Relaxed structures from a DFT study of interstitial H in amorphous In-Ga-Zn oxide (In:Ga:Zn = 4:2:3)

They can include metastable forms and reference structures, such as a clean host or a free molecule. Learned potentials proposed many of the starting structures, and made any amorphous part.

A periodic cell (Ga16HIn32O96Zn24, charge -1), relaxed in r2SCAN:
169
Lattice="12.9054 0 0 0 12.9054 0 0 0 12.9054" pbc="T T T"
Zn 9.169 3.641 0.025
O 2.107 12.258 0.022
O 9.414 1.632 0.114
O 11.139 4.039 0.079
Ga 11.365 5.869 0.088
O 11.193 8.966 0.076
O 11.878 12.039 0.077
O 8.635 10.52 0.337
O 0.225 6.54 0.47
O 2.525 4.299 0.64
In 9.061 8.367 0.739
In 6.4 10.413 0.709
O 6.621 1.009 0.831
In 0.299 8.701 0.82
In 11.25 1.034 0.903
O 5.138 6.259 0.941
O 9.986 6.522 1.136
O 6.995 8.381 1.102
O 0.468 1.293 1.176
Zn 6.251 2.906 1.167
O 3.348 1.814 1.325
O 2.354 8.918 1.336
In 10.71 10.73 1.314
O 4.469 11.674 1.355
Ga 3.079 12.899 1.413
Zn 8.312 0.495 1.513
Zn 1.531 2.899 1.491
O 7.961 3.826 1.544
Zn 3.885 5.038 1.904
O 9.97 12.526 2.054
O 12.637 10.229 2.168
In 6.303 7.005 2.489
O 5.225 3.793 2.602
Zn 0.808 6.046 2.582
O 9.666 9.243 2.616
O 6.938 11.232 2.599
O 11.999 5.3 2.759
O 2.695 6.155 2.941
Ga 5.31 11.971 3.01
O 11.436 1.753 3.075
Zn 4.09 2.215 3.121
Zn 2.473 8.277 3.097
Ga 8.42 3.225 3.161
In 10.132 6.188 3.219
O 2.353 12.806 3.151
In 0.546 0.958 3.413
O 8.462 1.368 3.383
O 1.11 3.094 3.39
O 8.095 6.475 3.433
O 5.329 0.806 3.461
O 0.527 7.825 3.5
In 8.113 9.924 3.79
In 11.906 3.613 3.928
Ga 12.858 10.467 3.928
O 9.797 4.125 4.021
O 6.34 8.633 3.967
In 10.184 0.226 4.062
O 4.282 10.963 4.155
O 12.228 12.211 4.181
O 5.45 5.994 4.379
Zn 6.867 1.218 4.56
O 7.226 3.287 4.634
Ga 5.502 4.118 4.693
O 3.871 3.174 4.792
Zn 3.499 6.319 4.773
Ga 2.873 12.008 4.761
O 3.22 8.277 4.883
O 9.06 11.494 4.925
Ga 12.458 7.743 5.045
O 11.809 9.482 5.076
O 1.427 10.8 5.135
O 10.986 6.648 5.17
In 7.257 7.102 5.244
In 4.975 9.378 5.383
O 1.164 1.175 5.466
In 1.908 3.413 5.482
H 6.442 0.183 5.694
O 8.539 8.771 5.74
O 12.789 3.933 5.771
Zn 8.822 3.973 5.783
O 10.849 0.768 5.976
O 2.53 5.415 6.129
In 10.137 10.13 6.234
In 12.638 12.604 6.286
O 3.53 12.702 6.309
O 8.323 5.717 6.447
O 6.356 10.712 6.388
Zn 7.754 12.206 6.442
In 2.079 9.293 6.543
O 5.821 4.121 6.635
O 0.634 7.743 6.615
O 10.103 3.294 7.029
O 6.238 7.647 7.027
O 8.114 1.18 7.114
In 9.994 6.754 7.053
O 3.916 9.85 7.128
Zn 2.37 1.026 7.2
Ga 9.884 1.502 7.345
Zn 4.785 11.607 7.281
Ga 1.654 6.321 7.449
O 11.569 11.14 7.449
Zn 6.953 2.599 7.57
O 2.54 2.985 7.587
In 11.998 3.888 7.667
O 10.539 8.557 7.674
In 7.345 9.38 7.664
O 8.75 10.97 7.742
Zn 4.313 3.692 7.812
O 0.799 0.018 7.997
In 6.668 5.708 7.953
O 0.537 5.271 8.424
In 12.225 9.345 8.506
O 1.318 9.93 8.497
O 10.844 5.553 8.586
O 2.736 7.189 8.674
O 5.427 2.261 8.806
O 7.746 3.994 8.819
O 10.55 0.776 8.896
Zn 10.203 11.64 8.935
O 8.15 6.793 9.133
O 5.264 12.023 9.087
O 2.896 0.828 9.234
O 12.711 2.659 9.212
O 5.145 4.961 9.177
Zn 12.433 0.727 9.411
In 2.015 11.793 9.388
Ga 4.694 0.765 9.578
In 1.815 2.881 9.628
Ga 12.29 6.035 9.789
O 6.875 9.485 9.78
Zn 3.788 6.03 9.925
O 12.864 7.771 9.859
In 9.237 5.09 10.001
In 1.97 8.573 10.149
O 11.152 10.061 10.172
In 6.463 3.411 10.412
O 10.193 3.287 10.474
Ga 7.339 7.775 10.479
O 3.208 10.402 10.477
Zn 5.208 10.59 10.476
O 9.429 12.148 10.642
O 0.452 12.386 10.647
O 2.926 4.304 10.705
O 7.446 1.57 10.837
In 9.546 1.282 10.857
O 0.078 4.755 11.03
Zn 10.826 8.36 11.103
O 10.85 6.371 11.185
O 5.933 6.9 11.199
In 8.348 10.581 11.172
Ga 11.836 3.308 11.336
O 4.727 1.079 11.409
O 8.772 8.448 11.447
O 2.956 7.11 11.467
Zn 12.329 10.882 11.505
O 1.719 2.023 11.613
O 11.926 1.511 11.707
O 7.965 4.675 11.671
O 6.504 11.602 11.775
O 0.992 9.582 11.879
Ga 6.412 0.554 11.989
In 1.71 5.532 12.099
Ga 0.729 0.524 12.245
In 3.582 2.748 12.244
O 5.489 3.653 12.33
O 4.836 9.547 12.432
Zn 6.373 5.462 12.487
Zn 4.625 7.654 12.496
In 2.886 10.327 12.722

A periodic cell (Ga16HIn32O96Zn24, charge -1), relaxed in HSE06:
169
Lattice="12.9054 0 0 0 12.9054 0 0 0 12.9054" pbc="T T T"
Zn 9.172 3.635 0.032
O 2.106 12.254 0.025
O 9.46 1.628 0.1
O 11.129 4.078 0.085
Ga 11.354 5.905 0.083
O 11.182 8.969 0.076
O 11.827 12.018 0.069
O 8.611 10.525 0.335
O 0.218 6.554 0.463
O 2.517 4.303 0.627
In 9.053 8.381 0.745
In 6.388 10.402 0.717
O 6.645 1.021 0.824
In 0.283 8.72 0.811
In 11.277 1.002 0.897
O 5.158 6.272 0.962
O 6.999 8.383 1.118
O 0.479 1.28 1.173
Zn 6.254 2.916 1.169
O 9.995 6.554 1.157
O 3.351 1.817 1.321
O 2.321 8.946 1.332
In 10.69 10.73 1.317
Ga 3.072 -0.001 1.414
O 4.469 11.699 1.356
Zn 8.344 0.536 1.503
Zn 1.549 2.889 1.504
O 7.975 3.804 1.558
Zn 3.887 5.053 1.896
O 9.985 12.535 2.061
O 12.609 10.225 2.17
In 6.323 7.008 2.505
O 5.218 3.794 2.6
Zn 0.793 6.065 2.568
O 9.644 9.274 2.603
O 6.911 11.196 2.607
O 11.997 5.288 2.778
O 2.688 6.159 2.934
Ga 5.309 11.981 3.002
O 11.46 1.747 3.081
Zn 4.105 2.217 3.129
Zn 2.455 8.272 3.087
Ga 8.428 3.222 3.177
In 10.133 6.165 3.225
O 2.353 12.822 3.155
In 0.552 0.96 3.43
O 8.483 1.371 3.391
O 1.121 3.08 3.398
O 5.338 0.807 3.465
O 8.106 6.481 3.451
O 0.514 7.827 3.495
In 8.11 9.928 3.795
In 11.922 3.603 3.928
Ga 12.845 10.47 3.925
O 9.81 4.115 4.025
O 6.345 8.621 3.983
In 10.195 0.223 4.061
O 4.279 10.974 4.141
O 12.239 12.216 4.198
O 5.463 5.991 4.388
Zn 6.876 1.222 4.556
O 7.232 3.29 4.638
Ga 5.51 4.123 4.705
O 3.874 3.191 4.796
Zn 3.498 6.324 4.765
Ga 2.863 11.995 4.752
O 3.232 8.281 4.864
O 9.072 11.49 4.919
Ga 12.453 7.751 5.039
O 11.799 9.482 5.066
O 1.437 10.768 5.1
O 10.987 6.653 5.167
In 7.268 7.107 5.26
In 4.967 9.399 5.349
O 1.147 1.176 5.479
In 1.917 3.417 5.491
H 6.451 0.178 5.696
O 8.529 8.788 5.724
O 12.796 3.913 5.768
Zn 8.845 3.987 5.788
O 10.838 0.765 5.976
O 2.523 5.418 6.123
In 10.133 10.116 6.227
In 12.616 12.618 6.295
O 3.507 12.677 6.306
O 6.341 10.704 6.388
Zn 7.768 12.193 6.437
O 8.344 5.728 6.458
In 2.08 9.293 6.522
O 5.842 4.115 6.645
O 0.655 7.747 6.586
O 10.121 3.287 7.034
O 8.123 1.174 7.124
In 10.022 6.738 7.056
O 6.284 7.624 7.056
O 3.916 9.825 7.099
Zn 2.355 1.011 7.197
Zn 4.768 11.589 7.281
Ga 9.887 1.5 7.352
Ga 1.648 6.327 7.438
O 11.557 11.134 7.43
Zn 6.95 2.578 7.596
O 2.561 2.976 7.588
O 10.567 8.541 7.647
In 12.01 3.887 7.66
In 7.326 9.384 7.657
O 8.746 10.94 7.732
Zn 4.335 3.688 7.82
In 6.689 5.694 7.968
O 0.788 12.896 7.995
O 0.51 5.295 8.402
In 12.221 9.359 8.502
O 1.314 9.923 8.484
O 10.834 5.539 8.593
O 2.72 7.18 8.678
O 5.426 2.254 8.83
O 7.748 3.98 8.834
O 10.55 0.77 8.903
Zn 10.185 11.63 8.928
O 5.237 12.019 9.09
O 2.885 0.805 9.229
O 12.748 2.652 9.163
O 5.16 4.965 9.184
O 8.152 6.761 9.171
Zn 12.438 0.74 9.412
In 1.997 11.78 9.389
Ga 4.678 0.76 9.586
In 1.828 2.869 9.62
Ga 12.28 6.041 9.783
O 12.857 7.775 9.838
O 6.876 9.482 9.774
Zn 3.773 6.018 9.912
In 9.238 5.069 10.007
In 1.955 8.563 10.141
O 11.16 10.074 10.158
In 6.471 3.401 10.421
O 10.2 3.272 10.488
Ga 7.346 7.781 10.479
O 3.187 10.39 10.473
Zn 5.194 10.588 10.478
O 9.381 12.149 10.618
O 2.911 4.302 10.694
O 0.462 12.4 10.656
In 9.535 1.273 10.853
O 7.447 1.569 10.855
O 0.069 4.759 11.023
Zn 10.811 8.38 11.103
O 10.849 6.385 11.182
O 5.946 6.921 11.22
In 8.321 10.591 11.185
O 4.728 1.092 11.409
Ga 11.823 3.327 11.377
O 2.938 7.102 11.466
O 8.763 8.472 11.453
Zn 12.333 10.894 11.502
O 1.761 2.026 11.597
O 11.973 1.534 11.72
O 7.967 4.661 11.669
O 6.484 11.598 11.787
O 0.984 9.577 11.87
Ga 6.402 0.55 11.995
In 1.698 5.527 12.091
Ga 0.768 0.555 12.231
In 3.591 2.764 12.247
O 5.489 3.66 12.321
Zn 6.373 5.471 12.477
Zn 4.619 7.653 12.496
O 4.811 9.553 12.456
In 2.864 10.324 12.712
